Relaxed structures from a DFT study of interstitial Al in PtAl2 (Fm-3m)

They can include metastable forms and reference structures, such as a clean host or a free molecule. Learned potentials proposed many of the starting structures, and made any amorphous part.

A periodic cell (64 Al and 32 Pt atoms), relaxed in r2SCAN:
96
Lattice="-11.8111 0 0 0 0 -11.8111 0 -11.8111 0" pbc="T T T"
Al -10.335 -10.335 -10.335
Al -7.382 -10.335 -10.335
Al -4.429 -10.335 -10.335
Al -1.476 -10.335 -10.335
Al -10.335 -7.382 -10.335
Al -7.382 -7.382 -10.335
Al -4.429 -7.382 -10.335
Al -1.476 -7.382 -10.335
Al -10.335 -4.429 -10.335
Al -7.382 -4.429 -10.335
Al -4.429 -4.429 -10.335
Al -1.476 -4.429 -10.335
Al -10.335 -1.476 -10.335
Al -7.382 -1.476 -10.335
Al -4.429 -1.476 -10.335
Al -1.476 -1.476 -10.335
Pt -5.906 -8.858 -8.858
Pt 0 -8.858 -8.858
Pt -8.858 -5.906 -8.858
Pt -2.953 -5.906 -8.858
Pt -5.906 -2.953 -8.858
Pt 0 -2.953 -8.858
Pt -8.858 0 -8.858
Pt -2.953 0 -8.858
Al -10.335 -10.335 -7.382
Al -7.382 -10.335 -7.382
Al -4.429 -10.335 -7.382
Al -1.476 -10.335 -7.382
Al -10.335 -7.382 -7.382
Al -7.382 -7.382 -7.382
Al -4.429 -7.382 -7.382
Al -1.476 -7.382 -7.382
Al -10.335 -4.429 -7.382
Al -7.382 -4.429 -7.382
Al -4.429 -4.429 -7.382
Al -1.476 -4.429 -7.382
Al -10.335 -1.476 -7.382
Al -7.382 -1.476 -7.382
Al -4.429 -1.476 -7.382
Al -1.476 -1.476 -7.382
Pt -8.858 -8.858 -5.906
Pt -2.953 -8.858 -5.906
Pt -5.906 -5.906 -5.906
Pt 0 -5.906 -5.906
Pt -8.858 -2.953 -5.906
Pt -2.953 -2.953 -5.906
Pt -5.906 0 -5.906
Pt 0 0 -5.906
Al -10.335 -10.335 -4.429
Al -7.382 -10.335 -4.429
Al -4.429 -10.335 -4.429
Al -1.476 -10.335 -4.429
Al -10.335 -7.382 -4.429
Al -7.382 -7.382 -4.429
Al -4.429 -7.382 -4.429
Al -1.476 -7.382 -4.429
Al -10.335 -4.429 -4.429
Al -7.382 -4.429 -4.429
Al -4.429 -4.429 -4.429
Al -1.476 -4.429 -4.429
Al -10.335 -1.476 -4.429
Al -7.382 -1.476 -4.429
Al -4.429 -1.476 -4.429
Al -1.476 -1.476 -4.429
Pt -5.906 -8.858 -2.953
Pt 0 -8.858 -2.953
Pt -8.858 -5.906 -2.953
Pt -2.953 -5.906 -2.953
Pt -5.906 -2.953 -2.953
Pt 0 -2.953 -2.953
Pt -8.858 0 -2.953
Pt -2.953 0 -2.953
Al -10.335 -10.335 -1.476
Al -7.382 -10.335 -1.476
Al -4.429 -10.335 -1.476
Al -1.476 -10.335 -1.476
Al -10.335 -7.382 -1.476
Al -7.382 -7.382 -1.476
Al -4.429 -7.382 -1.476
Al -1.476 -7.382 -1.476
Al -10.335 -4.429 -1.476
Al -7.382 -4.429 -1.476
Al -4.429 -4.429 -1.476
Al -1.476 -4.429 -1.476
Al -10.335 -1.476 -1.476
Al -7.382 -1.476 -1.476
Al -4.429 -1.476 -1.476
Al -1.476 -1.476 -1.476
Pt -8.858 -8.858 0
Pt -2.953 -8.858 0
Pt -5.906 -5.906 0
Pt 0 -5.906 0
Pt -8.858 -2.953 0
Pt -2.953 -2.953 0
Pt -5.906 0 0
Pt 0 0 0

A periodic cell (65 Al and 32 Pt atoms), relaxed in r2SCAN:
97
Lattice="-11.8111 0 0 0 0 -11.8111 0 -11.8111 0" pbc="T T T"
Pt -2.952 -8.859 -11.796
Pt -8.858 -2.953 -11.797
Pt -2.952 -2.953 -11.802
Pt -8.858 -8.859 -11.726
Al -10.424 -10.423 -10.424
Al -7.293 -10.424 -10.424
Al -10.423 -7.295 -10.424
Al -7.293 -7.295 -10.424
Al -4.431 -10.327 -10.326
Al -1.473 -10.327 -10.327
Al -4.432 -7.391 -10.326
Al -1.473 -7.39 -10.327
Al -10.326 -4.433 -10.327
Al -7.389 -4.433 -10.327
Al -4.425 -4.426 -10.323
Al -1.48 -4.426 -10.323
Al -10.326 -1.474 -10.327
Al -7.39 -1.474 -10.326
Al -4.425 -1.481 -10.323
Al -1.48 -1.481 -10.323
Pt -2.952 -11.798 -8.858
Pt -8.858 -11.724 -8.858
Pt -11.724 -8.858 -8.859
Al -8.857 -8.861 -8.859
Pt -5.993 -8.859 -8.858
Pt -8.858 -5.994 -8.859
Pt -2.952 -5.921 -8.858
Pt -11.796 -2.953 -8.858
Pt -5.919 -2.953 -8.858
Al -4.431 -10.327 -7.39
Al -1.473 -10.327 -7.39
Al -4.432 -7.391 -7.39
Al -1.473 -7.39 -7.39
Al -10.326 -4.433 -7.39
Al -7.39 -4.433 -7.39
Al -4.425 -4.426 -7.394
Al -1.48 -4.426 -7.394
Al -10.326 -1.474 -7.39
Al -7.39 -1.474 -7.39
Al -4.425 -1.481 -7.393
Al -1.48 -1.481 -7.394
Al -10.424 -10.423 -7.293
Al -7.293 -10.424 -7.293
Al -10.423 -7.294 -7.294
Al -7.293 -7.294 -7.293
Pt -8.858 -8.86 -5.992
Pt -2.952 -8.859 -5.92
Pt -5.871 -5.872 -5.872
Pt -0.034 -5.872 -5.871
Pt -8.858 -2.954 -5.92
Pt -2.952 -2.954 -5.915
Pt -5.87 -0.035 -5.871
Pt -0.034 -0.035 -5.872
Al -10.326 -10.327 -4.432
Al -7.39 -10.327 -4.431
Al -4.425 -10.324 -4.425
Al -1.48 -10.323 -4.425
Al -10.326 -7.391 -4.432
Al -7.389 -7.391 -4.432
Al -4.425 -7.394 -4.426
Al -1.48 -7.394 -4.426
Al -10.322 -4.426 -4.426
Al -7.393 -4.426 -4.426
Al -4.412 -4.413 -4.413
Al -1.493 -4.413 -4.413
Al -10.323 -1.481 -4.426
Al -7.393 -1.481 -4.426
Al -4.412 -1.494 -4.412
Al -1.492 -1.494 -4.413
Pt -8.858 -11.798 -2.953
Pt -2.952 -11.803 -2.953
Pt -11.796 -8.858 -2.953
Pt -5.919 -8.859 -2.953
Pt -8.858 -5.921 -2.953
Pt -2.952 -5.915 -2.953
Pt -11.802 -2.953 -2.953
Pt -5.914 -2.953 -2.953
Al -10.326 -10.328 -1.474
Al -7.39 -10.328 -1.474
Al -4.425 -10.324 -1.48
Al -1.48 -10.323 -1.48
Al -10.326 -7.39 -1.474
Al -7.389 -7.391 -1.474
Al -4.425 -7.394 -1.48
Al -1.48 -7.394 -1.48
Al -10.322 -4.426 -1.481
Al -7.393 -4.426 -1.48
Al -4.412 -4.413 -1.493
Al -1.493 -4.413 -1.493
Al -10.323 -1.481 -1.48
Al -7.393 -1.481 -1.48
Al -4.412 -1.494 -1.493
Al -1.493 -1.494 -1.493
Pt -5.87 -5.872 -0.035
Pt -0.034 -5.871 -0.035
Pt -5.871 -0.035 -0.035
Pt -0.034 -0.035 -0.035
